Relaxed surfaces of Zr5Au3 (P4/mmm)

Miller indices refer to the conventional cell with roughly a = 3.3 Å, c = 15.3 Å. A slab's termination, or an adsorbate's site, needn't be the most stable one. Unless it was free, the lattice is the bulk crystal's, which may come from another functional.

A (001) slab (6 Au and 10 Zr atoms, net moment 2.2 μB), relaxed in r2SCAN:
16
Lattice="4.6782 0 0 0 4.6782 0 0 0 30.2378" pbc="T T F"
Au 0 0 7.706
Zr 2.339 0 9.381
Zr 0 2.339 9.381
Zr 2.339 2.339 11.392
Zr 0 0 11.488
Au 2.339 0 13.214
Au 0 2.339 13.214
Zr 0 0 15.141
Zr 2.339 2.339 15.097
Au 2.339 0 17.024
Au 0 2.339 17.024
Zr 2.339 2.339 18.75
Zr 0 0 18.846
Zr 2.339 0 20.856
Zr 0 2.339 20.856
Au 2.339 2.339 22.532

A (001) slab (3 Au and 5 Zr atoms, net moment 1.6 μB), relaxed in r2SCAN with the first 4 atoms held:
8
Lattice="3.308 0 0 0 3.308 0 0 0 28.3143" pbc="T T F"
Zr 0 0 11.181
Zr 1.654 1.654 13.259
Au 0 0 15.119
Zr 1.654 1.654 16.979
Zr 0 0 7.549
Au 1.654 1.654 9.288
Zr 0 0 19.095
Au 1.654 1.654 20.735

A (104) slab (15 Au and 25 Zr atoms, net moment 1.1 μB), relaxed in r2SCAN:
40
Lattice="3.308 0 0 0 20.181 0 0 0 25.1593" pbc="T T F"
Zr 0 2.817 7.499
Zr 0 13.164 7.489
Zr 1.654 10.556 7.646
Au 1.654 0.313 7.697
Zr 1.654 5.491 7.704
Au 0 8.034 7.695
Au 1.654 15.577 7.758
Zr 0 17.933 7.839
Au 1.654 13.374 9.817
Zr 0 0.675 9.976
Zr 1.654 8.372 10
Zr 1.654 3.346 10.07
Au 0 5.938 10.168
Zr 0 11.069 10.238
Zr 0 15.818 10.174
Au 1.654 18.45 10.242
Au 1.654 16.343 12.547
Zr 1.654 1.148 12.579
Au 0 3.584 12.58
Zr 1.654 6.019 12.581
Zr 0 8.639 12.574
Au 1.654 11.006 12.613
Zr 0 13.674 12.58
Zr 0 18.71 12.585
Au 1.654 8.899 14.918
Zr 0 16.279 14.921
Au 0 1.23 14.991
Zr 0 11.53 14.985
Zr 1.654 3.822 15.089
Zr 0 6.493 15.184
Zr 1.654 18.976 15.159
Au 1.654 13.975 15.342
Zr 0 9.415 17.32
Au 1.654 11.771 17.401
Zr 1.654 1.677 17.455
Au 1.654 6.855 17.462
Zr 1.654 16.793 17.514
Au 0 19.315 17.464
Zr 0 4.35 17.66
Zr 0 14.184 17.67

A (103) slab (24 Au and 40 Zr atoms, net moment 1.7 μB), relaxed in r2SCAN:
64
Lattice="6.6159 0 0 0 18.1844 0 0 0 26.0877" pbc="T T F"
Au 0 6.241 7.604
Zr 1.578 3.776 8.019
Zr 5.038 3.776 8.019
Zr 0 1.095 8.18
Zr 3.308 1.201 8.219
Au 1.75 16.925 8.793
Au 4.866 16.925 8.793
Zr 0 9.677 9.304
Zr 3.308 14.392 9.267
Zr 0 14.571 9.336
Zr 3.308 9.855 9.538
Au 1.527 12.166 9.484
Au 5.088 12.166 9.484
Zr 1.685 7.131 9.698
Zr 4.931 7.131 9.698
Au 3.308 4.801 10.069
Au 0 4.726 10.421
Zr 1.608 2.128 10.648
Zr 5.008 2.128 10.648
Zr 0 17.595 10.968
Zr 3.308 17.743 11.034
Au 1.802 15.341 11.604
Au 4.814 15.341 11.604
Au 1.499 10.183 11.762
Au 5.117 10.183 11.762
Zr 3.308 12.718 11.797
Zr 0 12.791 11.941
Zr 0 7.764 12.152
Zr 3.308 7.921 12.26
Zr 1.726 5.21 12.606
Zr 4.89 5.21 12.606
Au 3.308 2.646 12.972
Au 0 2.902 13.115
Zr 1.582 0.338 13.482
Zr 5.034 0.338 13.482
Zr 0 15.811 13.828
Zr 3.308 15.968 13.936
Zr 3.308 10.941 14.147
Zr 0 11.014 14.291
Au 1.809 13.549 14.326
Au 4.807 13.549 14.326
Au 1.506 8.391 14.484
Au 5.11 8.391 14.484
Zr 0 5.989 15.054
Zr 3.308 6.137 15.12
Zr 1.7 3.42 15.439
Zr 4.916 3.42 15.439
Au 3.308 0.821 15.667
Au 0 0.746 16.019
Zr 1.623 16.601 16.39
Zr 4.993 16.601 16.39
Au 1.78 11.566 16.604
Au 4.835 11.566 16.604
Zr 0 13.877 16.55
Zr 3.308 9.161 16.751
Zr 0 9.34 16.821
Zr 3.308 14.055 16.784
Au 1.558 6.806 17.295
Au 5.058 6.806 17.295
Zr 0 4.346 17.869
Zr 3.308 4.452 17.908
Zr 1.73 1.772 18.068
Zr 4.886 1.772 18.068
Au 3.308 17.491 18.484

A (110) slab (15 Au and 25 Zr atoms, net moment 3.7 μB), relaxed in r2SCAN:
40
Lattice="4.6782 0 0 0 15.2378 0 0 0 24.3563" pbc="T T F"
Zr 0 3.66 7.487
Zr 2.339 5.767 7.535
Zr 2.339 9.471 7.535
Zr 0 11.577 7.487
Au 2.339 1.929 7.65
Au 0 7.619 7.625
Au 2.339 13.309 7.65
Zr 0 0 7.795
Zr 2.339 3.721 9.816
Zr 0 5.763 9.803
Zr 0 9.475 9.803
Zr 2.339 11.517 9.816
Zr 2.339 0 9.904
Au 0 2.019 9.873
Au 2.339 7.619 9.857
Au 0 13.219 9.873
Zr 0 0 12.178
Au 2.339 1.979 12.178
Zr 0 3.734 12.178
Zr 2.339 5.783 12.178
Au 0 7.619 12.178
Zr 2.339 9.455 12.178
Zr 0 11.504 12.178
Au 2.339 13.259 12.178
Zr 2.339 0 14.453
Au 0 2.019 14.483
Zr 2.339 3.721 14.54
Au 2.339 7.619 14.499
Zr 2.339 11.517 14.54
Au 0 13.219 14.483
Zr 0 5.763 14.553
Zr 0 9.475 14.553
Zr 0 0 16.561
Au 2.339 1.929 16.707
Au 0 7.619 16.732
Au 2.339 13.309 16.707
Zr 2.339 5.767 16.821
Zr 2.339 9.471 16.821
Zr 0 3.66 16.869
Zr 0 11.577 16.869

A (214) slab (24 Au and 40 Zr atoms, net moment 5.1 μB), relaxed in r2SCAN:
64
Lattice="7.3968 0 0 2.9587 16.3464 0 0 0 24.7463" pbc="T T F"
Zr 2.97 12.801 7.682
Au 5.166 14.839 7.745
Au 6.678 2.512 7.825
Zr 3.705 6.611 7.765
Au 5.955 8.585 7.802
Zr 8.128 10.64 7.819
Zr 4.436 0.579 7.933
Zr 1.491 4.407 7.95
Au 3.877 3.273 8.52
Au 3.117 9.423 8.459
Zr 7.481 13.522 8.733
Zr 1.57 1.144 8.842
Au 9.746 15.452 8.751
Zr 8.293 7.356 8.87
Zr 5.301 11.228 8.936
Zr 6.024 5.067 9.029
Zr 5.117 7.752 10.346
Zr 4.426 13.919 10.274
Zr 5.95 1.592 10.4
Zr 2.239 11.674 10.381
Zr 2.992 5.485 10.487
Au 7.37 9.627 10.54
Au 6.615 15.827 10.487
Au 0.666 3.546 10.694
Zr 3.123 2.232 11.348
Au 0.918 0.266 11.53
Zr 8.969 14.583 11.517
Zr 2.329 8.388 11.611
Au 4.625 10.46 11.603
Zr 6.777 12.39 11.567
Au 5.367 4.286 11.702
Zr 7.498 6.235 11.65
Au 4.988 0.534 13.044
Au 8.69 10.706 13.143
Zr 3.588 12.778 13.135
Zr 5.816 14.931 13.096
Au 2.041 4.554 13.216
Zr 4.345 6.583 13.229
Zr 6.538 8.776 13.179
Zr 7.232 2.588 13.398
Au 2.292 1.274 14.053
Au 5.944 11.539 14.206
Zr 4.406 3.228 14.346
Au 6.699 5.339 14.26
Zr 2.926 15.681 14.259
Zr 3.679 9.492 14.365
Zr 8.197 13.414 14.4
Zr 1.491 7.247 14.472
Zr 7.29 16.099 15.717
Zr 8.013 9.938 15.81
Zr 1.389 3.675 15.905
Zr 5.021 13.81 15.876
Au 3.568 5.714 15.996
Zr 5.833 7.644 16.013
Au 6.478 1.547 16.226
Au 2.801 11.743 16.287
Zr 1.468 0.413 16.796
Zr 5.919 4.241 16.813
Au 3.678 2.307 16.921
Zr 5.186 10.527 16.927
Au 7.359 12.581 16.945
Au 8.148 6.328 17.001
Zr 9.61 14.555 16.981
Zr 2.947 8.365 17.064

A (111) slab (30 Au and 50 Zr atoms, net moment 6.4 μB), relaxed in r2SCAN:
80
Lattice="9.3563 0 0 2.3391 15.4163 0 0 0 26.56" pbc="T T F"
Zr 11.608 15.407 7.838
Au 6.964 1.884 7.909
Au 2.234 1.889 8.006
Zr 9.271 3.41 8.126
Zr 4.599 3.577 8.216
Zr 2.195 5.613 8.465
Zr 7.006 5.603 8.546
Au 4.603 7.295 8.725
Au 9.283 7.503 8.909
Zr 6.884 9.223 8.941
Zr 2.295 9.411 9.045
Au 2.223 12.902 9.074
Zr 9.207 11.424 9.211
Zr 4.636 11.522 9.41
Au 4.565 1.117 9.699
Zr 4.508 14.947 9.74
Au 6.94 13.304 9.784
Zr 9.366 14.99 9.76
Au 9.347 1.6 10.335
Zr 6.843 3.081 10.411
Zr 2.397 3.226 10.466
Zr 9.253 5.137 10.67
Zr 4.681 5.336 10.772
Au 2.191 6.981 10.934
Au 7.065 7.302 11.091
Zr 4.559 8.889 11.163
Zr 9.368 9.095 11.271
Zr 6.887 10.97 11.487
Zr 2.34 11.182 11.554
Au 9.173 12.683 11.715
Zr 11.489 14.533 11.88
Au 4.725 13.122 12.057
Zr 7.108 14.846 12.176
Au 2.15 0.855 12.308
Au 7.107 1.187 12.566
Zr 4.608 2.805 12.665
Zr 9.427 2.939 12.839
Zr 6.962 4.92 12.954
Zr 2.396 5.011 13.083
Au 9.302 6.683 13.144
Au 4.732 6.959 13.416
Zr 2.282 8.631 13.477
Zr 7.072 8.722 13.606
Zr 4.608 10.703 13.721
Zr 9.427 10.837 13.895
Au 6.927 12.455 13.994
Au 2.528 12.787 14.252
Zr 9.266 14.212 14.384
Au 9.31 0.519 14.503
Zr 4.884 14.525 14.68
Au 4.862 0.959 14.845
Zr 2.338 2.46 15.006
Zr 7.148 2.672 15.073
Zr 4.666 4.547 15.289
Zr 9.476 4.753 15.397
Au 6.969 6.339 15.469
Au 2.488 6.661 15.626
Zr 9.354 8.306 15.788
Zr 4.781 8.505 15.89
Zr 2.281 10.416 16.094
Zr 7.191 10.56 16.149
Au 4.688 12.042 16.225
Au 7.095 0.337 16.776
Zr 2.51 14.111 16.82
Zr 7.007 14.068 16.8
Au 9.47 12.525 16.861
Zr 9.399 2.12 17.15
Zr 4.827 2.218 17.349
Au 2.455 0.74 17.486
Zr 2.384 4.23 17.515
Zr 7.151 4.419 17.619
Au 4.751 6.139 17.651
Au 9.431 6.347 17.835
Zr 7.028 8.038 18.014
Zr 2.483 8.029 18.095
Zr 9.436 10.064 18.344
Zr 4.763 10.232 18.434
Au 2.444 11.752 18.554
Au 7.07 11.758 18.651
Zr 4.765 13.651 18.722
